Relaxed surfaces of Mn11Pd21 (P4/mmm)

Miller indices refer to the conventional cell with roughly a = 8.0 Å, c = 7.4 Å. A slab's termination, or an adsorbate's site, needn't be the most stable one. Unless it was free, the lattice is the bulk crystal's, which may come from another functional.

A (111) slab (22 Mn and 42 Pd atoms, net moment 46.1 μB), relaxed in r2SCAN with the first 32 atoms held:
64
Lattice="10.9266 0 0 5.1066 9.6598 0 0 0 21.1203" pbc="T T F"
Mn 8.341 1.732 5.915
Pd 11.015 1.735 5.945
Pd 2.908 1.752 5.93
Pd 5.702 1.811 5.906
Pd 9.662 4.147 5.924
Pd 4.266 4.195 5.906
Mn 5.43 6.565 5.915
Pd 8.181 6.604 5.924
Mn 10.899 6.566 5.93
Pd 13.599 6.574 5.944
Pd 6.682 8.927 5.945
Pd 12.167 8.95 5.944
Mn 12.459 4.089 5.99
Mn 6.97 4.199 5.998
Mn 14.929 8.995 5.967
Mn 9.438 9.104 5.99
Pd 8.574 0.249 8.115
Mn 4.323 2.605 8.1
Pd 11.114 5.057 8.147
Pd 4.227 7.464 8.115
Pd 9.665 7.462 8.147
Pd 0.357 0.215 8.165
Pd 3.066 0.181 8.215
Pd 5.82 0.215 8.165
Pd 1.593 2.626 8.215
Pd 7.081 2.627 8.183
Mn 9.812 2.656 8.165
Pd 2.91 5.045 8.165
Pd 5.632 5.033 8.183
Pd 8.373 5.045 8.165
Mn 6.934 7.433 8.165
Mn 12.423 7.485 8.23
Mn 7.31 1.004 10.437
Pd 4.539 1.086 10.42
Pd 10.035 1.129 10.378
Pd 3.081 3.506 10.42
Mn 5.794 3.491 10.421
Pd 8.504 3.483 10.427
Mn 11.271 3.494 10.437
Pd 7.053 5.89 10.427
Mn 9.794 5.901 10.419
Mn 4.305 5.993 10.437
Pd 5.688 8.344 10.378
Mn 8.357 8.331 10.437
Pd 13.823 8.328 10.405
Mn 1.827 1.1 10.453
Pd 12.486 5.861 10.452
Pd 11.016 8.299 10.452
Pd 6.067 2.022 12.586
Pd 11.518 2.006 12.609
Pd 4.623 4.418 12.586
Pd 10.06 4.397 12.594
Pd 8.588 6.839 12.594
Pd 7.156 9.245 12.609
Mn 15.294 9.214 12.557
Pd 3.314 1.997 12.671
Pd 8.773 1.964 12.654
Mn 7.343 4.424 12.676
Mn 12.81 4.401 12.692
Pd 5.836 6.838 12.654
Pd 11.292 6.803 12.698
Pd 14.027 6.785 12.662
Pd 12.554 9.229 12.662
Mn 9.877 9.268 12.692

A (111) slab with O added as an adsorbate (22 Mn, 1 O and 42 Pd atoms, net moment 45.5 μB), relaxed in r2SCAN with the first 32 atoms held:
65
Lattice="10.9266 0 0 5.1066 9.6598 0 0 0 21.1203" pbc="T T F"
Mn 7.365 4.438 5.946
Mn 12.831 4.412 5.945
Pd 11.321 6.821 5.942
Mn 9.897 9.281 5.945
Pd 3.333 2.008 5.961
Pd 6.085 2.036 6.042
Pd 8.79 1.986 5.965
Pd 11.538 2.022 6.02
Pd 4.644 4.428 6.042
Pd 10.087 4.416 6.041
Pd 5.864 6.842 5.965
Pd 14.055 6.793 5.964
Pd 8.618 6.853 6.041
Pd 7.18 9.256 6.02
Pd 12.574 9.251 5.964
Mn 15.313 9.226 6.053
Mn 7.317 1.022 8.205
Mn 1.828 1.101 8.18
Pd 4.559 1.107 8.214
Pd 10.047 1.136 8.227
Pd 3.109 3.513 8.214
Mn 5.82 3.506 8.205
Pd 8.53 3.5 8.196
Mn 11.283 3.506 8.205
Pd 7.081 5.906 8.196
Mn 9.812 5.912 8.23
Pd 12.519 5.877 8.183
Mn 4.323 5.991 8.205
Mn 8.373 8.336 8.205
Pd 11.046 8.321 8.183
Pd 13.837 8.336 8.205
Pd 5.7 8.351 8.227
Pd 3.075 0.192 10.4
Pd 5.832 0.227 10.442
Pd 1.606 2.635 10.394
Pd 7.087 2.644 10.43
Mn 12.447 7.501 10.395
Pd 0.369 0.222 10.456
Pd 8.585 0.281 10.523
Mn 4.325 2.613 10.543
Mn 9.826 2.668 10.488
Pd 8.408 5.047 10.456
Pd 2.943 5.052 10.453
Pd 5.671 5.05 10.462
Pd 11.146 5.07 10.48
Pd 4.245 7.479 10.502
Mn 6.949 7.453 10.473
Pd 9.689 7.477 10.47
Mn 12.475 4.106 12.627
Mn 14.931 9.005 12.648
Mn 9.438 9.103 12.627
Pd 11.042 1.736 12.667
Pd 2.901 1.76 12.697
Pd 5.658 1.764 12.69
Pd 4.26 4.198 12.716
Mn 6.951 4.205 12.694
Pd 9.802 4.234 12.742
Mn 5.443 6.565 12.705
Pd 8.199 6.637 12.68
Mn 10.924 6.59 12.684
Pd 13.631 6.591 12.676
Pd 6.683 8.937 12.688
Pd 12.173 8.95 12.667
Mn 8.335 1.711 12.807
O 8.158 3.285 13.782

A (111) slab with O added as an adsorbate (22 Mn, 1 O and 42 Pd atoms, net moment 45.5 μB), relaxed in r2SCAN with the first 32 atoms held:
65
Lattice="10.9266 0 0 5.1066 9.6598 0 0 0 21.1203" pbc="T T F"
Mn 7.365 4.438 5.946
Mn 12.831 4.412 5.945
Pd 11.321 6.821 5.942
Mn 9.897 9.281 5.945
Pd 3.333 2.008 5.961
Pd 6.085 2.036 6.042
Pd 8.79 1.986 5.965
Pd 11.538 2.022 6.02
Pd 4.644 4.428 6.042
Pd 10.087 4.416 6.041
Pd 5.864 6.842 5.965
Pd 14.055 6.793 5.964
Pd 8.618 6.853 6.041
Pd 7.18 9.256 6.02
Pd 12.574 9.251 5.964
Mn 15.313 9.226 6.053
Mn 7.317 1.022 8.205
Mn 1.828 1.101 8.18
Pd 4.559 1.107 8.214
Pd 10.047 1.136 8.227
Pd 3.109 3.513 8.214
Mn 5.82 3.506 8.205
Pd 8.53 3.5 8.196
Mn 11.283 3.506 8.205
Pd 7.081 5.906 8.196
Mn 9.812 5.912 8.23
Pd 12.519 5.877 8.183
Mn 4.323 5.991 8.205
Mn 8.373 8.336 8.205
Pd 11.046 8.321 8.183
Pd 13.837 8.336 8.205
Pd 5.7 8.351 8.227
Pd 3.083 0.189 10.396
Pd 1.616 2.639 10.418
Pd 7.102 2.638 10.433
Pd 5.652 5.051 10.432
Mn 12.439 7.483 10.406
Pd 0.378 0.229 10.456
Pd 5.834 0.233 10.453
Pd 8.592 0.257 10.493
Mn 4.34 2.611 10.544
Mn 9.836 2.66 10.485
Pd 8.392 5.041 10.452
Pd 2.923 5.056 10.467
Pd 11.12 5.053 10.452
Pd 4.247 7.474 10.492
Mn 6.955 7.456 10.468
Pd 9.707 7.468 10.5
Mn 6.981 4.202 12.611
Mn 14.958 9.014 12.646
Mn 9.465 9.107 12.621
Pd 11.045 1.723 12.684
Pd 2.948 1.755 12.691
Pd 5.726 1.812 12.728
Mn 8.367 1.751 12.694
Mn 12.519 4.08 12.705
Pd 4.307 4.203 12.715
Mn 5.461 6.582 12.707
Pd 8.172 6.619 12.682
Pd 13.709 6.641 12.685
Pd 6.714 8.953 12.683
Pd 12.202 8.975 12.66
Pd 9.58 4.114 12.756
Mn 10.928 6.607 12.758
O 11.312 5.079 13.727

A (111) slab (22 Mn and 42 Pd atoms, net moment 45 μB), relaxed in r2SCAN with the first 32 atoms held:
64
Lattice="10.9266 0 0 5.1066 9.6598 0 0 0 21.1203" pbc="T T F"
Mn 7.365 4.438 5.946
Mn 12.831 4.412 5.945
Pd 11.321 6.821 5.942
Mn 9.897 9.281 5.945
Pd 3.333 2.008 5.961
Pd 6.085 2.036 6.042
Pd 8.79 1.986 5.965
Pd 11.538 2.022 6.02
Pd 4.644 4.428 6.042
Pd 10.087 4.416 6.041
Pd 5.864 6.842 5.965
Pd 14.055 6.793 5.964
Pd 8.618 6.853 6.041
Pd 7.18 9.256 6.02
Pd 12.574 9.251 5.964
Mn 15.313 9.226 6.053
Mn 7.317 1.022 8.205
Mn 1.828 1.101 8.18
Pd 4.559 1.107 8.214
Pd 10.047 1.136 8.227
Pd 3.109 3.513 8.214
Mn 5.82 3.506 8.205
Pd 8.53 3.5 8.196
Mn 11.283 3.506 8.205
Pd 7.081 5.906 8.196
Mn 9.812 5.912 8.23
Pd 12.519 5.877 8.183
Mn 4.323 5.991 8.205
Mn 8.373 8.336 8.205
Pd 11.046 8.321 8.183
Pd 13.837 8.336 8.205
Pd 5.7 8.351 8.227
Pd 3.08 0.194 10.402
Pd 1.611 2.632 10.401
Pd 7.11 2.645 10.439
Pd 5.663 5.051 10.44
Mn 12.442 7.497 10.398
Pd 0.37 0.223 10.465
Pd 5.834 0.238 10.459
Pd 8.59 0.26 10.503
Mn 4.339 2.615 10.549
Mn 9.84 2.661 10.478
Pd 2.937 5.046 10.459
Pd 8.401 5.06 10.452
Pd 11.144 5.071 10.481
Pd 4.243 7.473 10.503
Mn 6.951 7.456 10.477
Pd 9.691 7.482 10.482
Mn 12.481 4.099 12.628
Mn 6.994 4.213 12.619
Mn 14.947 9.006 12.65
Mn 9.456 9.118 12.629
Mn 8.361 1.744 12.708
Pd 11.039 1.748 12.687
Pd 2.928 1.765 12.695
Pd 5.725 1.825 12.722
Pd 4.29 4.209 12.722
Pd 9.685 4.162 12.7
Mn 5.449 6.578 12.707
Pd 8.202 6.617 12.698
Mn 10.919 6.579 12.691
Pd 13.62 6.586 12.676
Pd 6.704 8.944 12.687
Pd 12.188 8.963 12.676

A (111) slab with H added as an adsorbate (1 H, 22 Mn and 42 Pd atoms, net moment 44.9 μB), relaxed in r2SCAN with the first 32 atoms held:
65
Lattice="10.9266 0 0 5.1066 9.6598 0 0 0 21.1203" pbc="T T F"
Mn 8.341 1.732 5.915
Pd 11.015 1.735 5.945
Pd 2.908 1.752 5.93
Pd 5.702 1.811 5.906
Pd 9.662 4.147 5.924
Pd 4.266 4.195 5.906
Mn 5.43 6.565 5.915
Pd 8.181 6.604 5.924
Mn 10.899 6.566 5.93
Pd 13.599 6.574 5.944
Pd 6.682 8.927 5.945
Pd 12.167 8.95 5.944
Mn 12.459 4.089 5.99
Mn 6.97 4.199 5.998
Mn 14.929 8.995 5.967
Mn 9.438 9.104 5.99
Pd 8.574 0.249 8.115
Mn 4.323 2.605 8.1
Pd 11.114 5.057 8.147
Pd 4.227 7.464 8.115
Pd 9.665 7.462 8.147
Pd 0.357 0.215 8.165
Pd 3.066 0.181 8.215
Pd 5.82 0.215 8.165
Pd 1.593 2.626 8.215
Pd 7.081 2.627 8.183
Mn 9.812 2.656 8.165
Pd 2.91 5.045 8.165
Pd 5.632 5.033 8.183
Pd 8.373 5.045 8.165
Mn 6.934 7.433 8.165
Mn 12.423 7.485 8.23
Mn 7.307 1.01 10.429
Mn 1.828 1.104 10.446
Pd 4.538 1.086 10.417
Pd 10.035 1.122 10.382
Pd 3.083 3.507 10.415
Mn 5.79 3.496 10.42
Pd 8.505 3.482 10.427
Mn 11.27 3.495 10.434
Pd 7.057 5.89 10.429
Mn 9.797 5.901 10.417
Mn 4.305 5.998 10.449
Pd 5.692 8.343 10.374
Mn 8.361 8.329 10.43
Pd 11.023 8.298 10.442
Pd 13.824 8.33 10.4
Pd 12.499 5.862 10.455
Pd 6.058 2.024 12.584
Pd 11.511 2.001 12.606
Pd 4.611 4.418 12.592
Pd 10.05 4.388 12.594
Pd 8.577 6.831 12.583
Mn 15.286 9.209 12.56
Pd 7.168 9.251 12.598
Pd 3.307 1.999 12.667
Pd 8.763 1.959 12.656
Mn 7.331 4.42 12.671
Mn 12.8 4.395 12.686
Pd 5.843 6.84 12.681
Pd 11.27 6.798 12.681
Pd 13.985 6.798 12.699
Pd 12.529 9.236 12.651
Mn 9.872 9.257 12.682
H 4.455 7.375 13.597

A (111) slab with H added as an adsorbate (1 H, 22 Mn and 42 Pd atoms, net moment 45.3 μB), relaxed in r2SCAN with the first 32 atoms held:
65
Lattice="10.9266 0 0 5.1066 9.6598 0 0 0 21.1203" pbc="T T F"
Mn 7.365 4.438 5.946
Mn 12.831 4.412 5.945
Pd 11.321 6.821 5.942
Mn 9.897 9.281 5.945
Pd 3.333 2.008 5.961
Pd 6.085 2.036 6.042
Pd 8.79 1.986 5.965
Pd 11.538 2.022 6.02
Pd 4.644 4.428 6.042
Pd 10.087 4.416 6.041
Pd 5.864 6.842 5.965
Pd 14.055 6.793 5.964
Pd 8.618 6.853 6.041
Pd 7.18 9.256 6.02
Pd 12.574 9.251 5.964
Mn 15.313 9.226 6.053
Mn 7.317 1.022 8.205
Mn 1.828 1.101 8.18
Pd 4.559 1.107 8.214
Pd 10.047 1.136 8.227
Pd 3.109 3.513 8.214
Mn 5.82 3.506 8.205
Pd 8.53 3.5 8.196
Mn 11.283 3.506 8.205
Pd 7.081 5.906 8.196
Mn 9.812 5.912 8.23
Pd 12.519 5.877 8.183
Mn 4.323 5.991 8.205
Mn 8.373 8.336 8.205
Pd 11.046 8.321 8.183
Pd 13.837 8.336 8.205
Pd 5.7 8.351 8.227
Pd 3.08 0.195 10.4
Pd 1.611 2.631 10.403
Pd 7.118 2.645 10.447
Pd 5.66 5.05 10.438
Mn 12.444 7.499 10.397
Pd 0.375 0.229 10.473
Pd 5.837 0.238 10.457
Pd 8.593 0.263 10.508
Mn 4.339 2.615 10.547
Mn 9.847 2.661 10.482
Pd 2.933 5.046 10.457
Pd 8.404 5.062 10.458
Pd 11.14 5.075 10.485
Pd 4.244 7.474 10.501
Mn 6.948 7.455 10.476
Pd 9.691 7.484 10.479
Mn 12.472 4.094 12.633
Mn 6.972 4.219 12.612
Mn 14.945 8.99 12.644
Mn 9.452 9.116 12.632
Mn 8.348 1.736 12.737
Pd 11.029 1.74 12.736
Pd 2.925 1.757 12.688
Pd 5.716 1.822 12.718
Pd 9.658 4.146 12.734
Pd 4.278 4.206 12.722
Mn 5.445 6.576 12.709
Pd 8.201 6.617 12.691
Mn 10.913 6.58 12.687
Pd 13.612 6.582 12.675
Pd 6.705 8.942 12.681
Pd 12.183 8.962 12.677
H 9.993 2.733 13.751

A (111) slab with H added as an adsorbate (1 H, 22 Mn and 42 Pd atoms, net moment 45 μB), relaxed in r2SCAN with the first 32 atoms held:
65
Lattice="10.9266 0 0 5.1066 9.6598 0 0 0 21.1203" pbc="T T F"
Mn 7.365 4.438 5.946
Mn 12.831 4.412 5.945
Pd 11.321 6.821 5.942
Mn 9.897 9.281 5.945
Pd 3.333 2.008 5.961
Pd 6.085 2.036 6.042
Pd 8.79 1.986 5.965
Pd 11.538 2.022 6.02
Pd 4.644 4.428 6.042
Pd 10.087 4.416 6.041
Pd 5.864 6.842 5.965
Pd 14.055 6.793 5.964
Pd 8.618 6.853 6.041
Pd 7.18 9.256 6.02
Pd 12.574 9.251 5.964
Mn 15.313 9.226 6.053
Mn 7.317 1.022 8.205
Mn 1.828 1.101 8.18
Pd 4.559 1.107 8.214
Pd 10.047 1.136 8.227
Pd 3.109 3.513 8.214
Mn 5.82 3.506 8.205
Pd 8.53 3.5 8.196
Mn 11.283 3.506 8.205
Pd 7.081 5.906 8.196
Mn 9.812 5.912 8.23
Pd 12.519 5.877 8.183
Mn 4.323 5.991 8.205
Mn 8.373 8.336 8.205
Pd 11.046 8.321 8.183
Pd 13.837 8.336 8.205
Pd 5.7 8.351 8.227
Pd 3.076 0.195 10.403
Pd 1.61 2.628 10.403
Pd 7.112 2.641 10.436
Pd 5.659 5.053 10.436
Mn 12.439 7.494 10.397
Pd 0.365 0.22 10.463
Pd 5.826 0.242 10.469
Pd 8.583 0.258 10.502
Mn 9.842 2.66 10.477
Pd 2.937 5.038 10.469
Pd 8.395 5.058 10.456
Pd 11.143 5.071 10.483
Pd 4.239 7.467 10.502
Mn 6.951 7.458 10.477
Pd 9.69 7.481 10.483
Mn 4.338 2.613 10.561
Mn 12.477 4.096 12.632
Mn 6.989 4.211 12.626
Mn 9.453 9.116 12.632
Mn 8.379 1.741 12.702
Pd 11.045 1.746 12.686
Pd 2.93 1.765 12.704
Pd 9.681 4.157 12.7
Mn 5.455 6.594 12.702
Pd 8.199 6.616 12.7
Mn 10.918 6.578 12.695
Pd 13.621 6.588 12.669
Pd 6.705 8.948 12.686
Pd 12.19 8.963 12.669
Mn 14.946 9.005 12.65
Pd 5.734 1.808 12.758
Pd 4.278 4.224 12.758
H 5.396 3.251 13.706
